Relaxed surfaces of BiZr2O2 (I4/mmm)

Miller indices refer to the conventional cell with roughly a = 3.8 Å, c = 11.6 Å. A slab's termination, or an adsorbate's site, needn't be the most stable one. Unless it was free, the lattice is the bulk crystal's, which may come from another functional.

A (001) slab (4 Bi, 8 O and 8 Zr atoms), relaxed in RPBE:
20
Lattice="3.804 0 0 0 7.6081 0 0 0 26.6667" pbc="T T F"
Bi 0 0 7.343
O 1.902 3.804 8.422
Zr 1.902 2.002 9.26
Zr 1.902 5.606 9.26
O 0 2.072 10.298
O 0 5.537 10.298
O 1.902 0 10.577
Zr 0 0 11.484
Zr 0 3.804 11.6
Bi 1.902 1.953 13.333
Bi 1.902 5.655 13.333
Zr 0 3.804 15.067
Zr 0 0 15.183
O 1.902 0 16.089
O 0 2.072 16.368
O 0 5.537 16.368
Zr 1.902 2.002 17.407
Zr 1.902 5.606 17.407
O 1.902 3.804 18.245
Bi 0 0 19.324

A (001) slab with O added as an adsorbate (8 Bi, 17 O and 16 Zr atoms), relaxed in RPBE with the first 26 atoms held:
41
Lattice="7.6081 0 0 0 7.6081 0 0 0 26.6667" pbc="T T F"
Bi 0 0 6.093
Bi 3.804 0 6.093
O 1.902 3.804 7.172
O 5.706 3.804 7.172
Zr 1.902 2.002 8.01
Zr 5.706 2.002 8.01
Zr 1.902 5.606 8.01
Zr 5.706 5.606 8.01
O 0 2.072 9.048
O 3.804 2.072 9.048
O 0 5.537 9.048
O 3.804 5.537 9.048
O 1.902 0 9.327
O 5.706 0 9.327
Zr 0 0 10.234
Zr 3.804 0 10.234
Zr 0 3.804 10.35
Zr 3.804 3.804 10.35
Bi 1.902 1.953 12.083
Bi 5.706 1.953 12.083
Bi 1.902 5.655 12.083
Bi 5.706 5.655 12.083
Zr 0 3.804 13.817
Zr 3.804 3.804 13.817
Zr 0 0 13.933
Zr 3.804 0 13.933
O 1.882 0.019 14.928
O 5.726 0.019 14.928
O 0 5.619 14.867
O 0 2.061 15.123
O 3.804 2.066 15.086
O 3.804 5.553 15.12
Zr 1.921 2.05 16.125
Zr 5.687 2.05 16.125
Zr 1.797 5.555 16.183
Zr 5.811 5.555 16.183
O 1.967 3.786 17.067
O 5.641 3.786 17.067
O 0 6.114 17.258
Bi 3.804 0.119 18.153
Bi 0 0.413 18.423

A (001) slab with O added as an adsorbate (8 Bi, 17 O and 16 Zr atoms), relaxed in RPBE with the first 26 atoms held:
41
Lattice="7.6081 0 0 0 7.6081 0 0 0 26.6667" pbc="T T F"
Bi 0 0 6.093
Bi 3.804 0 6.093
O 1.902 3.804 7.172
O 5.706 3.804 7.172
Zr 1.902 2.002 8.01
Zr 5.706 2.002 8.01
Zr 1.902 5.606 8.01
Zr 5.706 5.606 8.01
O 0 2.072 9.048
O 3.804 2.072 9.048
O 0 5.537 9.048
O 3.804 5.537 9.048
O 1.902 0 9.327
O 5.706 0 9.327
Zr 0 0 10.234
Zr 3.804 0 10.234
Zr 0 3.804 10.35
Zr 3.804 3.804 10.35
Bi 1.902 1.953 12.083
Bi 5.706 1.953 12.083
Bi 1.902 5.655 12.083
Bi 5.706 5.655 12.083
Zr 0 3.804 13.817
Zr 3.804 3.804 13.817
Zr 0 0 13.933
Zr 3.804 0 13.933
O 1.902 3.804 14.783
O 1.902 0 14.857
O 5.706 0 14.896
O 3.822 2.028 15.126
O 7.59 2.028 15.126
O 3.822 5.58 15.126
O 7.59 5.58 15.126
Zr 5.706 2 16.141
Zr 5.706 5.608 16.141
Zr 1.902 2.079 16.249
Zr 1.902 5.529 16.249
O 5.706 3.804 16.987
O 1.902 3.804 17.274
Bi 0.145 0 18.148
Bi 3.659 0 18.148

A (001) slab with CO added as an adsorbate (8 Bi, 1 C, 17 O and 16 Zr atoms), relaxed in RPBE with the first 26 atoms held:
42
Lattice="7.6081 0 0 0 7.6081 0 0 0 26.6667" pbc="T T F"
Bi 0 0 6.093
Bi 3.804 0 6.093
O 1.902 3.804 7.172
O 5.706 3.804 7.172
Zr 1.902 2.002 8.01
Zr 5.706 2.002 8.01
Zr 1.902 5.606 8.01
Zr 5.706 5.606 8.01
O 0 2.072 9.048
O 3.804 2.072 9.048
O 0 5.537 9.048
O 3.804 5.537 9.048
O 1.902 0 9.327
O 5.706 0 9.327
Zr 0 0 10.234
Zr 3.804 0 10.234
Zr 0 3.804 10.35
Zr 3.804 3.804 10.35
Bi 1.902 1.953 12.083
Bi 5.706 1.953 12.083
Bi 1.902 5.655 12.083
Bi 5.706 5.655 12.083
Zr 0 3.804 13.817
Zr 3.804 3.804 13.817
Zr 0 0 13.933
Zr 3.804 0 13.933
O 1.902 0 14.856
O 5.706 0 14.856
O 0 2.072 15.127
O 3.804 2.072 15.127
O 0 5.536 15.128
O 3.804 5.536 15.127
Zr 1.902 2.014 16.151
Zr 5.706 2.014 16.151
Zr 1.902 5.594 16.152
Zr 5.706 5.594 16.152
O 1.902 3.804 17.01
O 5.706 3.804 17.01
Bi 0 0 18.112
Bi 3.804 0 18.112
O 7.449 2.426 22.472
C 0.058 1.402 22.924

A (001) slab (8 Bi, 16 O and 16 Zr atoms), relaxed in RPBE with the first 26 atoms held:
40
Lattice="7.6081 0 0 0 7.6081 0 0 0 26.6667" pbc="T T F"
Bi 0 0 6.093
Bi 3.804 0 6.093
O 1.902 3.804 7.172
O 5.706 3.804 7.172
Zr 1.902 2.002 8.01
Zr 5.706 2.002 8.01
Zr 1.902 5.606 8.01
Zr 5.706 5.606 8.01
O 0 2.072 9.048
O 3.804 2.072 9.048
O 0 5.537 9.048
O 3.804 5.537 9.048
O 1.902 0 9.327
O 5.706 0 9.327
Zr 0 0 10.234
Zr 3.804 0 10.234
Zr 0 3.804 10.35
Zr 3.804 3.804 10.35
Bi 1.902 1.953 12.083
Bi 5.706 1.953 12.083
Bi 1.902 5.655 12.083
Bi 5.706 5.655 12.083
Zr 0 3.804 13.817
Zr 3.804 3.804 13.817
Zr 0 0 13.933
Zr 3.804 0 13.933
O 1.902 0 14.856
O 5.706 0 14.856
O 0 2.072 15.127
O 3.804 2.072 15.127
O 0 5.536 15.128
O 3.804 5.536 15.127
Zr 1.902 2.014 16.151
Zr 5.706 2.014 16.151
Zr 1.902 5.594 16.152
Zr 5.706 5.594 16.152
O 1.902 3.804 17.01
O 5.706 3.804 17.01
Bi 0 0 18.112
Bi 3.804 0 18.112

A (001) slab with H added as an adsorbate (8 Bi, 1 H, 16 O and 16 Zr atoms), relaxed in RPBE with the first 22 atoms held:
41
Lattice="7.6081 0 0 0 7.6081 0 0 0 26.6667" pbc="T T F"
Bi 0 0 6.093
Bi 3.804 0 6.093
O 1.902 3.804 7.172
O 5.706 3.804 7.172
Zr 1.902 2.002 8.01
Zr 5.706 2.002 8.01
Zr 1.902 5.606 8.01
Zr 5.706 5.606 8.01
O 0 2.072 9.048
O 3.804 2.072 9.048
O 0 5.537 9.048
O 3.804 5.537 9.048
O 1.902 0 9.327
O 5.706 0 9.327
Zr 0 0 10.234
Zr 3.804 0 10.234
Zr 0 3.804 10.35
Zr 3.804 3.804 10.35
Bi 1.902 1.953 12.083
Bi 5.706 1.953 12.083
Bi 1.902 5.655 12.083
Bi 5.706 5.655 12.083
Zr 0 0.001 13.793
Zr 0 3.806 13.824
Zr 3.804 3.806 13.752
Zr 3.804 0.003 13.869
O 1.876 0.003 14.834
O 5.731 0.003 14.833
O 3.804 2.083 15.059
O 3.804 5.531 15.059
O 0 2.094 15.179
O 0 5.523 15.175
Zr 1.946 2.041 16.101
Zr 5.662 2.041 16.101
Zr 1.946 5.575 16.1
Zr 5.662 5.575 16.1
O 1.983 3.808 17.002
O 5.626 3.808 17.002
Bi 0 0.005 17.823
Bi 3.802 0.005 18.009
H 7.607 0.001 19.606

A (001) slab with H added as an adsorbate (8 Bi, 1 H, 16 O and 16 Zr atoms), relaxed in RPBE with the first 22 atoms held:
41
Lattice="7.6081 0 0 0 7.6081 0 0 0 26.6667" pbc="T T F"
Bi 0 0 6.093
Bi 3.804 0 6.093
O 1.902 3.804 7.172
O 5.706 3.804 7.172
Zr 1.902 2.002 8.01
Zr 5.706 2.002 8.01
Zr 1.902 5.606 8.01
Zr 5.706 5.606 8.01
O 0 2.072 9.048
O 3.804 2.072 9.048
O 0 5.537 9.048
O 3.804 5.537 9.048
O 1.902 0 9.327
O 5.706 0 9.327
Zr 0 0 10.234
Zr 3.804 0 10.234
Zr 0 3.804 10.35
Zr 3.804 3.804 10.35
Bi 1.902 1.953 12.083
Bi 5.706 1.953 12.083
Bi 1.902 5.655 12.083
Bi 5.706 5.655 12.083
Zr 0.013 3.804 13.82
Zr 3.791 3.804 13.82
Zr 0.006 7.607 13.867
Zr 3.798 7.607 13.867
O 1.902 0.001 14.831
O 5.706 0.001 14.785
O 0.019 2.071 15.119
O 3.785 2.071 15.119
O 0.019 5.538 15.118
O 3.785 5.538 15.118
Zr 1.902 2.001 16.147
Zr 5.706 1.99 16.13
Zr 1.902 5.601 16.147
Zr 5.706 5.616 16.132
O 1.902 3.803 17.002
O 5.706 3.804 16.954
H 1.902 0.009 17.376
Bi 4.015 -0.001 18.075
Bi 7.397 -0.001 18.075

A (001) slab with H added as an adsorbate (8 Bi, 1 H, 16 O and 16 Zr atoms), relaxed in RPBE with the first 22 atoms held:
41
Lattice="7.6081 0 0 0 7.6081 0 0 0 26.6667" pbc="T T F"
Bi 0 0 6.093
Bi 3.804 0 6.093
O 1.902 3.804 7.172
O 5.706 3.804 7.172
Zr 1.902 2.002 8.01
Zr 5.706 2.002 8.01
Zr 1.902 5.606 8.01
Zr 5.706 5.606 8.01
O 0 2.072 9.048
O 3.804 2.072 9.048
O 0 5.537 9.048
O 3.804 5.537 9.048
O 1.902 0 9.327
O 5.706 0 9.327
Zr 0 0 10.234
Zr 3.804 0 10.234
Zr 0 3.804 10.35
Zr 3.804 3.804 10.35
Bi 1.902 1.953 12.083
Bi 5.706 1.953 12.083
Bi 1.902 5.655 12.083
Bi 5.706 5.655 12.083
Zr 0 0 13.849
Zr 3.804 0 13.849
Zr 3.828 3.804 13.773
Zr 7.584 3.804 13.773
H 1.901 3.803 14.541
O 1.902 0 14.826
O 5.706 0 14.842
O 0.002 2.072 15.136
O 3.802 2.072 15.136
O 0.002 5.535 15.136
O 3.802 5.535 15.136
Zr 5.706 2.009 16.11
Zr 5.706 5.599 16.111
Zr 1.902 1.959 16.174
Zr 1.902 5.649 16.174
O 1.902 3.804 16.951
O 5.706 3.804 16.968
Bi 0.117 0 18.113
Bi 3.687 0 18.113

A (001) slab (8 Bi, 16 O and 16 Zr atoms), relaxed in RPBE with the first 22 atoms held:
40
Lattice="7.6081 0 0 0 7.6081 0 0 0 26.6667" pbc="T T F"
Bi 0 0 6.093
Bi 3.804 0 6.093
O 1.902 3.804 7.172
O 5.706 3.804 7.172
Zr 1.902 2.002 8.01
Zr 5.706 2.002 8.01
Zr 1.902 5.606 8.01
Zr 5.706 5.606 8.01
O 0 2.072 9.048
O 3.804 2.072 9.048
O 0 5.537 9.048
O 3.804 5.537 9.048
O 1.902 0 9.327
O 5.706 0 9.327
Zr 0 0 10.234
Zr 3.804 0 10.234
Zr 0 3.804 10.35
Zr 3.804 3.804 10.35
Bi 1.902 1.953 12.083
Bi 5.706 1.953 12.083
Bi 1.902 5.655 12.083
Bi 5.706 5.655 12.083
Zr 0 3.805 13.81
Zr 3.804 3.805 13.81
Zr 0 0.001 13.882
Zr 3.804 0.001 13.882
O 1.902 0 14.824
O 5.706 0 14.826
O 3.805 2.077 15.118
O 7.607 2.077 15.118
O 3.805 5.533 15.118
O 7.607 5.533 15.118
Zr 1.902 2.01 16.131
Zr 5.706 2.006 16.136
Zr 1.902 5.6 16.13
Zr 5.706 5.604 16.136
O 1.902 3.805 16.982
O 5.706 3.805 16.981
Bi 0.006 0.001 18.097
Bi 3.798 0.001 18.097

A (316) slab (11 Bi, 22 O and 22 Zr atoms), relaxed in r2SCAN:
55
Lattice="8.2763 0 0 -1.4358 9.7335 0 0 0 25.2829" pbc="T T F"
O 3.18 4.292 7.048
Bi 3.32 9.35 7.548
O 5.559 6.701 7.581
O 2.154 1.943 7.69
Zr 3.667 6.113 7.792
Zr 4.107 2.591 7.87
Bi 0.783 6.759 8.481
Zr 1.59 3.779 8.561
O 6.706 9.29 8.585
Zr 1.89 0.202 8.769
Zr 6.118 7.421 9.298
Bi 6.459 4 9.384
Zr 6.974 0.923 9.619
O 0.641 1.782 9.677
O 4.171 6.582 9.754
Zr 2.93 8.147 10.535
O 1.573 4.033 10.647
O 5.01 8.877 10.637
Bi 3.951 1.56 10.673
Zr 3.641 4.718 10.743
Zr 0.355 5.601 11.526
Bi 0.004 8.727 11.617
O 7.288 1.404 11.688
Zr 1.039 2.204 11.695
O 2.38 6.321 11.657
Zr 6.06 3.029 12.498
O -0.15 3.755 12.607
Bi 5.711 6.165 12.641
O 3.296 8.575 12.676
Zr 5.363 9.301 12.785
Zr 3.543 0.392 13.588
O 5.57 1.192 13.595
O 0.765 6.009 13.626
Bi 3.142 3.602 13.666
Zr 2.791 6.729 13.757
Zr -0.496 7.612 14.54
Bi 0.631 1.037 14.61
O 6.412 3.453 14.646
O 1.573 8.297 14.636
Zr 0.216 4.183 14.748
O 7.251 5.748 15.529
O 3.941 0.814 15.605
Zr 5.884 1.674 15.664
Bi 4.963 8.33 15.898
Zr 5.304 4.909 15.985
Zr 2.692 2.395 16.514
O 4.716 3.04 16.698
Zr 1.556 8.551 16.722
Bi 2.363 5.571 16.801
Zr 0.474 0.005 17.413
Zr -0.521 6.217 17.491
O 2.428 0.654 17.593
Bi -0.174 2.98 17.735
O 5.863 5.629 17.702
O -0.035 8.038 18.235

A (314) slab (20 Bi, 40 O and 40 Zr atoms), relaxed in r2SCAN:
100
Lattice="11.8968 0 0 -2.3794 12.4538 0 0 0 25.994" pbc="T T F"
O 3.509 3.588 7.076
O 2.411 9.822 7.082
Bi 0.204 0.236 7.46
O 6.426 3.467 8.03
Zr 2.24 2.442 8.051
Zr 1.169 8.755 8.136
O -0.729 9.477 8.141
O 5.252 9.71 8.092
O 0.62 3.68 8.19
Zr 4.801 4.508 8.245
Zr 3.655 10.798 8.265
Bi 7.251 6.771 8.529
Bi 8.344 0.589 8.616
Zr 10.788 2.605 9.106
Zr 9.413 8.873 9.118
O 9.098 3.915 9.163
O 7.83 10.13 9.194
Zr -0.158 11.276 9.315
Bi 4.568 0.872 9.462
Zr 1.249 5.102 9.504
Bi 3.511 7.125 9.514
Zr 7.248 3.181 9.778
Zr 6.02 9.387 9.863
O 5.355 4.244 10.279
O -0.579 4.388 10.344
O 4.132 10.491 10.303
O -1.822 10.481 10.365
Zr 8.315 11.809 10.366
Zr 9.467 5.467 10.474
Bi -0.014 7.592 10.743
Bi 1.19 1.429 10.827
Zr 3.608 3.39 11.227
Zr 2.357 9.643 11.191
O 1.83 4.614 11.436
O 7.729 4.682 11.373
O 0.566 10.87 11.359
O 6.538 10.929 11.372
Zr 5.971 5.967 11.471
Zr 4.787 12.192 11.484
Bi 9.534 1.84 11.905
Bi 8.314 8.042 11.881
Zr -0.001 3.872 12.399
O 4.188 5.183 12.433
Zr -1.202 10.125 12.368
O 2.973 11.429 12.426
Zr 3.577 0.192 12.52
O 10.09 5.128 12.504
Zr 2.416 6.47 12.496
O 8.909 11.391 12.475
Bi 5.96 2.26 12.983
Bi 4.747 8.513 13.011
Zr 8.291 4.303 13.498
O 0.617 5.645 13.49
Zr 7.13 10.581 13.474
O -0.581 11.836 13.519
Zr 0.013 0.647 13.626
O 6.519 5.589 13.561
Zr -1.188 6.901 13.595
O 5.355 11.798 13.568
Bi 2.393 2.731 14.113
Bi 1.173 8.933 14.089
Zr 4.737 4.806 14.523
Zr 3.541 11.034 14.51
O 2.978 6.091 14.621
O 8.878 6.159 14.558
O 1.79 12.298 14.622
O 7.762 12.357 14.635
Zr 8.35 1.13 14.803
Zr 7.099 7.383 14.767
Bi 9.517 9.343 15.167
Bi 10.721 3.181 15.251
Zr 1.24 5.306 15.52
O 0.632 0.291 15.629
Zr 0.012 11.417 15.628
O 6.575 0.282 15.691
O -0.611 6.385 15.65
O 5.352 6.529 15.715
Zr 4.687 1.385 16.131
Zr 3.459 7.592 16.216
Bi 7.196 3.648 16.48
Zr 9.459 5.671 16.49
Bi 6.139 9.901 16.532
Zr 8.485 11.951 16.679
O 2.877 0.642 16.8
O 1.609 6.857 16.831
Zr 1.294 1.9 16.876
Zr -0.081 8.168 16.888
Bi 2.363 10.184 17.378
Bi 3.456 4.002 17.465
Zr 5.907 6.265 17.749
Zr 4.673 12.429 17.729
O 10.087 7.093 17.804
O 5.455 1.062 17.902
O 11.436 1.296 17.854
Zr 9.538 2.018 17.858
Zr 8.467 8.331 17.943
O 4.281 7.305 17.964
Bi -1.394 10.537 18.534
O 8.296 0.951 18.912
O 7.198 7.185 18.918

A (213) slab (14 Bi, 28 O and 28 Zr atoms), relaxed in r2SCAN:
70
Lattice="9.8389 0 0 -3.1078 10.7448 0 0 0 25.9172" pbc="T T F"
O 0.554 6.465 7.241
Bi 5.524 5.447 7.491
Zr 2.141 5.462 7.914
Zr -1.273 5.568 7.864
O 4.622 2.216 8.067
O -1.554 7.593 8.096
Bi 0.286 2.936 8.394
O 7.2 0.919 8.621
Zr 6.338 2.676 8.932
Zr 0.368 7.717 9.026
Bi 3.442 8.053 9.002
Zr 6.622 7.954 9.229
Zr 3.186 2.452 9.367
O 6.349 10.042 9.416
O 2.809 4.563 9.653
Zr 7.666 0.034 10.267
O -1.451 8.69 10.339
O 4.93 3.336 10.38
Zr 4.506 5.442 10.604
Bi 1.248 10.628 10.56
Zr -1.932 10.706 10.627
Bi 7.707 5.3 10.667
Zr 0.998 5.12 10.761
O 7.142 2.027 10.955
O 0.617 7.232 11.063
O 9.301 0.663 11.702
O 2.775 5.965 11.837
Zr 8.793 2.702 12.134
Bi 5.524 8.008 12.135
Zr 2.343 8.062 12.089
Zr 5.325 2.468 12.295
Bi 2.129 2.582 12.329
Zr -1.104 7.842 12.251
O 4.92 4.657 12.608
O -1.576 9.968 12.605
O 7.099 3.274 13.312
O 0.603 8.584 13.309
Zr 3.306 0.028 13.622
Bi 3.394 10.659 13.588
Zr 6.627 5.399 13.666
Bi -0.001 5.233 13.782
Zr 3.18 5.179 13.828
Zr 6.569 10.539 13.783
O 2.748 7.277 14.08
O 9.169 1.834 14.215
O 4.907 6.009 14.854
O 1.489 0.469 14.962
Zr 4.525 8.122 15.156
Zr 7.456 2.536 15.291
Zr 1.017 7.799 15.313
Bi -2.183 7.941 15.25
Bi 4.275 2.613 15.357
O 0.593 9.905 15.537
O 6.974 4.551 15.578
Zr 0.965 2.462 15.65
O 2.714 8.678 16.264
O -0.826 3.199 16.502
Zr 5.445 0.044 16.55
Zr -1.099 5.287 16.688
Bi 2.082 5.188 16.915
Zr 5.155 5.524 16.892
Zr -0.815 10.566 16.985
O 1.431 1.578 17.297
Bi 5.237 10.305 17.524
O 4.009 0.28 17.85
O 7.077 5.649 17.821
Zr 3.383 7.779 18.003
Zr 6.797 7.674 18.054
Bi -0.001 7.795 18.426
O 4.97 6.776 18.676

A (215) slab (8 Bi, 16 O and 16 Zr atoms), relaxed in r2SCAN:
40
Lattice="8.2763 0 0 -4.001 7.2449 0 0 0 25.2201" pbc="T T F"
O 4.844 4.919 7.584
Bi -0.78 2.488 7.685
Zr -1.396 5.367 7.874
O -2.371 7.179 8.279
Zr 3.929 6.602 8.397
Bi 4.949 0.036 8.601
O 2.54 2.571 8.965
Zr 4.559 3.24 8.959
Zr 1.304 4.1 9.639
O 3.233 4.996 9.564
Zr 2.013 0.898 10.111
O -0.042 0.083 10.293
Bi -1.712 4.872 10.67
Zr 6.913 1.793 10.877
O 0.744 2.516 10.933
O 1.542 4.943 11.591
Zr 3.646 5.678 11.621
Bi 4.023 2.523 11.937
O 6.358 0.148 12.192
Zr 0.362 6.651 12.256
O -0.921 2.505 13.028
Zr 1.074 3.246 12.964
Bi 1.414 0.13 13.283
Zr -2.211 4.219 13.599
O -0.106 4.955 13.629
O 4.693 0.137 14.287
Zr 6.8 0.859 14.343
Bi 3.148 5.025 14.55
O 5.478 2.57 14.927
Zr 3.424 1.754 15.109
Zr 0.132 5.797 15.581
O -1.797 4.901 15.656
O 2.897 0.082 16.255
Zr -3.123 6.657 16.261
Bi 0.488 2.616 16.619
Zr 5.783 3.295 16.823
O 3.806 2.718 16.941
Zr 2.832 4.531 17.346
Bi 6.216 0.164 17.535
O 4.868 4.978 17.636

A (219) slab (10 Bi, 20 O and 20 Zr atoms), relaxed in r2SCAN:
50
Lattice="8.4123 0 0 -2.5237 9.5097 0 0 0 24.6717" pbc="T T F"
Bi 1.709 2.512 7.445
O -0.921 7.164 7.593
Zr -0.04 9.019 7.907
O 1.588 7.772 7.993
Zr 0.687 5.753 8.153
Bi 6.659 3.874 8.495
O 4.374 8.547 8.534
Zr 7.701 0.959 8.91
Zr 5.896 7.066 9.001
O -1.634 9.116 9.157
O 3.456 0.259 9.56
Bi 3.394 5.299 9.551
Zr 2.652 8.396 9.712
Zr 4.186 2.275 9.808
O 5.887 0.983 10.023
Zr 0.839 3.634 10.635
O 0.022 1.573 10.694
Bi -0.019 6.686 10.826
Zr 1.736 0.218 11.1
O 2.552 2.294 11.099
O 5.033 2.919 11.64
Zr 5.892 4.945 11.588
Bi 5.009 8.051 11.842
Zr 6.714 1.611 12.092
O -0.851 3.622 12.064
O 1.692 4.281 12.607
Zr 2.539 6.293 12.579
Bi 1.721 9.362 12.829
O 4.221 4.984 13.032
Zr 3.361 2.959 13.084
O 6.701 5.61 13.573
Zr -0.895 7.685 13.572
Bi 0.86 1.217 13.846
Zr 0.002 4.27 14.036
O 0.82 6.33 13.978
O 3.366 6.921 14.649
Zr 5.068 5.628 14.863
Zr 4.078 9.017 14.96
Bi 5.86 2.604 15.121
O 5.797 7.644 15.112
O -0.049 8.297 15.515
Zr 3.358 0.838 15.671
Zr 1.553 6.944 15.762
O 2.356 8.867 16.137
Bi 2.594 4.029 16.177
Zr 0.155 2.151 16.519
O 7.666 0.132 16.678
Zr -1.643 8.394 16.764
O 1.762 0.74 17.079
Bi -0.868 5.392 17.227
